Relaxed structures: Pm-3m YMg(110) on Cm InGa3N4(010) [wurtzite (11-20)]

6 cells of YMg(110) on 2 of InGa3N4(010), with [1-10] along [101]; the film is strained by −0.4% and −0.9% in the plane and +0.3% along its normal. The learned potential PET-MAD placed the film on the substrate, for up to three pairs of terminations. DFT then relaxed up to 6 Å on each side of the interface, with the rest of the substrate held and the rest of the film rigid, and the same atoms of each slab alone.

The interface (84 Ga, 28 In, 30 Mg, 112 N and 30 Y atoms), relaxed in r2SCAN+rVV10:
284
Lattice="0.0513 10.6655 0 -11.3533 0 0 0 0 48" pbc="T T F"
N -10.36 0.773 6.895
N -4.683 0.773 6.895
In -8.589 5.261 7.047
In -2.912 5.261 7.047
N -8.458 3.227 7.107
N -2.781 3.227 7.107
N -10.483 6.091 7.052
N -4.807 6.091 7.052
N -8.556 8.745 7.236
N -2.88 8.745 7.236
Ga -10.171 2.551 7.349
Ga -4.495 2.551 7.349
Ga -8.717 10.587 7.318
Ga -3.04 10.587 7.318
Ga -10.195 7.874 7.399
Ga -4.518 7.874 7.399
In -5.723 0.019 8.569
In -0.046 0.019 8.569
Ga -5.654 5.362 8.636
Ga 0.023 5.362 8.636
N -7.429 6.105 8.598
N -1.753 6.105 8.598
N -7.704 0.702 8.711
N -2.027 0.702 8.711
Ga -7.537 2.658 8.686
Ga -1.86 2.658 8.686
N -5.66 3.348 8.698
N 0.016 3.348 8.698
Ga -7.525 8.039 8.707
Ga -1.849 8.039 8.707
N -5.664 8.57 8.764
N 0.013 8.57 8.764
N -10.336 0.766 10.279
N -4.659 0.766 10.279
N -8.482 3.216 10.342
N -2.806 3.216 10.342
In -8.471 5.346 10.296
In -2.795 5.346 10.296
N -10.496 5.998 10.319
N -4.82 5.998 10.319
Ga -8.561 0.013 10.352
Ga -2.885 0.013 10.352
Ga -10.383 2.702 10.365
Ga -4.706 2.702 10.365
Ga -10.376 7.957 10.375
Ga -4.699 7.957 10.375
N -8.503 8.668 10.359
N -2.826 8.668 10.359
In -11.351 0 11.958
In -5.675 0 11.958
N -7.682 0.67 11.958
N -2.005 0.67 11.958
Ga -7.573 2.625 11.958
Ga -1.897 2.625 11.958
N -5.691 3.346 11.958
N -0.014 3.346 11.958
Ga -5.679 5.354 11.958
Ga -0.003 5.354 11.958
N -7.439 6.117 11.958
N -1.763 6.117 11.958
Ga -7.538 8.043 11.958
Ga -1.861 8.043 11.958
N -11.31 8.541 11.958
N -5.633 8.541 11.958
Ga -8.543 0.021 13.589
Ga -2.867 0.021 13.589
N -10.303 0.784 13.589
N -4.627 0.784 13.589
Ga -10.402 2.711 13.589
Ga -4.725 2.711 13.589
N -8.497 3.208 13.589
N -2.821 3.208 13.589
In -8.487 5.333 13.589
In -2.811 5.333 13.589
N -10.494 6.002 13.589
N -4.818 6.002 13.589
Ga -10.386 7.957 13.589
Ga -4.709 7.957 13.589
N -8.504 8.679 13.589
N -2.827 8.679 13.589
In -11.351 0 15.221
In -5.675 0 15.221
N -7.682 0.67 15.221
N -2.005 0.67 15.221
Ga -7.573 2.625 15.221
Ga -1.897 2.625 15.221
N -5.691 3.346 15.221
N -0.014 3.346 15.221
Ga -5.679 5.354 15.221
Ga -0.003 5.354 15.221
N -7.439 6.117 15.221
N -1.763 6.117 15.221
Ga -7.538 8.043 15.221
Ga -1.861 8.043 15.221
N -11.31 8.541 15.221
N -5.633 8.541 15.221
Ga -8.543 0.021 16.853
Ga -2.867 0.021 16.853
N -10.303 0.784 16.853
N -4.627 0.784 16.853
Ga -10.402 2.711 16.853
Ga -4.725 2.711 16.853
N -8.497 3.208 16.853
N -2.821 3.208 16.853
In -8.487 5.333 16.853
In -2.811 5.333 16.853
N -10.494 6.002 16.853
N -4.818 6.002 16.853
Ga -10.386 7.957 16.853
Ga -4.709 7.957 16.853
N -8.504 8.679 16.853
N -2.827 8.679 16.853
In -11.351 0 18.485
In -5.675 0 18.485
N -7.682 0.67 18.485
N -2.005 0.67 18.485
Ga -7.573 2.625 18.485
Ga -1.897 2.625 18.485
N -5.691 3.346 18.485
N -0.014 3.346 18.485
Ga -5.679 5.354 18.485
Ga -0.003 5.354 18.485
N -7.439 6.117 18.485
N -1.763 6.117 18.485
Ga -7.538 8.043 18.485
Ga -1.861 8.043 18.485
N -11.31 8.541 18.485
N -5.633 8.541 18.485
Ga -8.543 0.021 20.116
Ga -2.867 0.021 20.116
N -10.303 0.784 20.116
N -4.627 0.784 20.116
Ga -10.402 2.711 20.116
Ga -4.725 2.711 20.116
N -8.497 3.208 20.116
N -2.821 3.208 20.116
In -8.487 5.333 20.116
In -2.811 5.333 20.116
N -10.494 6.002 20.116
N -4.818 6.002 20.116
Ga -10.386 7.957 20.116
Ga -4.709 7.957 20.116
N -8.504 8.679 20.116
N -2.827 8.679 20.116
In -11.351 0 21.748
In -5.675 0 21.748
N -7.682 0.67 21.748
N -2.005 0.67 21.748
Ga -7.573 2.625 21.748
Ga -1.897 2.625 21.748
N -5.691 3.346 21.748
N -0.014 3.346 21.748
Ga -5.679 5.354 21.748
Ga -0.003 5.354 21.748
N -7.439 6.117 21.748
N -1.763 6.117 21.748
Ga -7.538 8.043 21.748
Ga -1.861 8.043 21.748
N -11.31 8.541 21.748
N -5.633 8.541 21.748
Ga -8.543 0.021 23.38
Ga -2.867 0.021 23.38
N -10.303 0.784 23.38
N -4.627 0.784 23.38
Ga -10.402 2.711 23.38
Ga -4.725 2.711 23.38
N -8.497 3.208 23.38
N -2.821 3.208 23.38
In -8.487 5.333 23.38
In -2.811 5.333 23.38
N -10.494 6.002 23.38
N -4.818 6.002 23.38
Ga -10.386 7.957 23.38
Ga -4.709 7.957 23.38
N -8.504 8.679 23.38
N -2.827 8.679 23.38
Ga -7.528 2.626 24.942
N -0.06 3.335 24.938
Ga -7.485 8.045 24.942
N 0.018 8.56 24.941
N -7.656 0.68 25.01
Ga -1.932 2.622 24.996
N -5.67 3.332 25.026
Ga -5.664 5.336 25.017
Ga -0.034 5.336 24.984
N -7.427 6.115 25.039
Ga -1.87 8.035 24.986
N -5.604 8.559 25.017
In -11.349 0.016 25.062
In -5.631 0.027 25.074
N -2.019 0.668 25.055
N -1.804 6.099 25.081
N -8.554 3.273 26.429
Ga -10.404 2.689 26.489
Ga -10.333 7.967 26.479
N -8.481 8.723 26.476
N -2.87 3.235 26.603
N -10.502 6.018 26.572
N -2.821 8.689 26.609
Ga -8.5 0.077 26.668
N -10.302 0.766 26.735
Ga -4.782 2.704 26.741
In -8.479 5.391 26.707
N -4.846 5.996 26.673
Ga -4.735 7.957 26.662
Ga -2.824 0.056 26.756
N -4.623 0.759 26.768
In -2.798 5.36 26.802
N -11.33 3.366 28.017
Ga -7.831 2.737 28.084
Ga -7.704 8.167 28.13
Ga -1.667 8.173 28.137
N -11.156 8.554 28.066
Ga -1.811 2.746 28.158
Ga -11.246 5.315 28.244
N -5.84 3.313 28.339
Ga -5.754 5.339 28.309
N -7.676 0.727 28.366
N -5.581 8.383 28.418
N -2.001 0.711 28.472
N -7.621 6.14 28.52
In -5.504 10.63 28.509
In -11.159 0 28.569
N -1.802 6.151 28.561
Y -3.713 7.27 29.682
Y -10.692 2.643 30.026
Mg -8.557 4.875 29.959
Y -10.721 7.622 30.015
Mg -8.45 10.168 29.981
Y -3.324 1.736 30.213
Mg -1.859 4.805 30.247
Mg -1.906 9.815 30.315
Y -6.84 2.021 30.407
Y -6.818 7.258 30.439
Mg -4.968 4.541 30.64
Mg -5.012 9.969 31.059
Y -10.761 10.333 32.65
Mg -1.367 7.595 32.803
Mg -1.28 2.321 32.928
Y -10.73 5.004 32.911
Mg -8.951 2.275 33.014
Mg -8.908 7.627 33.008
Mg -4.981 7.609 33.048
Mg -5.058 2.205 33.08
Y -7.035 4.893 33.133
Y -3.194 4.915 33.153
Y -7.097 10.29 33.218
Y -3.043 10.313 33.267
Y -10.773 2.273 35.766
Y -6.989 2.273 35.766
Y -3.204 2.273 35.766
Mg -8.868 4.94 35.766
Mg -5.084 4.94 35.766
Mg -1.299 4.94 35.766
Y -10.747 7.606 35.766
Y -6.963 7.606 35.766
Y -3.179 7.606 35.766
Mg -8.842 10.273 35.766
Mg -5.058 10.273 35.766
Mg -1.274 10.273 35.766
Mg -8.881 2.273 38.401
Mg -5.097 2.273 38.401
Mg -1.312 2.273 38.401
Mg -8.855 7.606 38.401
Mg -5.071 7.606 38.401
Mg -1.286 7.606 38.401
Y -10.765 4.938 38.487
Y -6.98 4.938 38.487
Y -3.196 4.938 38.487
Y -10.739 10.271 38.487
Y -6.955 10.271 38.487
Y -3.17 10.271 38.487
Y -10.774 2.263 41.007
Y -6.989 2.263 41.007
Y -3.205 2.263 41.007
Y -10.748 7.595 41.007
Y -6.964 7.595 41.007
Y -3.179 7.595 41.007
Mg -8.87 4.93 41.161
Mg -5.085 4.93 41.161
Mg -1.301 4.93 41.161
Mg -8.844 10.263 41.161
Mg -5.06 10.263 41.161
Mg -1.275 10.263 41.161

The strained slab of Pm-3m YMg(110) alone (30 Mg and 30 Y atoms), relaxed in r2SCAN+rVV10:
60
Lattice="0.0513 10.6655 0 -11.3533 0 0 0 0 24" pbc="T T F"
Mg -5.081 4.838 6.547
Mg -1.29 4.841 6.548
Mg -8.87 4.84 6.554
Mg -8.844 10.174 6.551
Mg -5.05 10.175 6.553
Mg -1.269 10.173 6.551
Y -10.77 2.174 6.763
Y -6.987 2.173 6.757
Y -3.197 2.177 6.76
Y -10.744 7.51 6.764
Y -6.96 7.509 6.752
Y -3.173 7.506 6.761
Y -3.187 4.85 9.253
Y -10.759 4.851 9.261
Y -6.972 4.854 9.251
Y -10.733 10.186 9.26
Y -6.949 10.182 9.252
Y -3.159 10.186 9.256
Mg -8.877 2.187 9.366
Mg -5.093 2.185 9.364
Mg -1.309 2.186 9.367
Mg -8.852 7.519 9.365
Mg -5.066 7.521 9.363
Mg -1.284 7.52 9.366
Y -10.769 2.188 12.001
Y -6.984 2.188 12.001
Y -3.2 2.188 12.001
Mg -8.864 4.854 12.001
Mg -5.079 4.854 12.001
Mg -1.295 4.854 12.001
Y -10.743 7.521 12.001
Y -6.958 7.521 12.001
Y -3.174 7.521 12.001
Mg -8.838 10.187 12.001
Mg -5.053 10.187 12.001
Mg -1.269 10.187 12.001
Mg -8.877 2.187 14.636
Mg -5.092 2.187 14.636
Mg -1.308 2.187 14.636
Mg -8.851 7.52 14.636
Mg -5.066 7.52 14.636
Mg -1.282 7.52 14.636
Y -10.76 4.853 14.722
Y -6.976 4.853 14.722
Y -3.191 4.853 14.722
Y -10.734 10.185 14.722
Y -6.95 10.185 14.722
Y -3.166 10.185 14.722
Y -10.769 2.177 17.242
Y -6.985 2.177 17.242
Y -3.201 2.177 17.242
Y -10.744 7.51 17.242
Y -6.959 7.51 17.242
Y -3.175 7.51 17.242
Mg -8.865 4.844 17.396
Mg -5.081 4.844 17.396
Mg -1.296 4.844 17.396
Mg -8.839 10.177 17.396
Mg -5.055 10.177 17.396
Mg -1.271 10.177 17.396
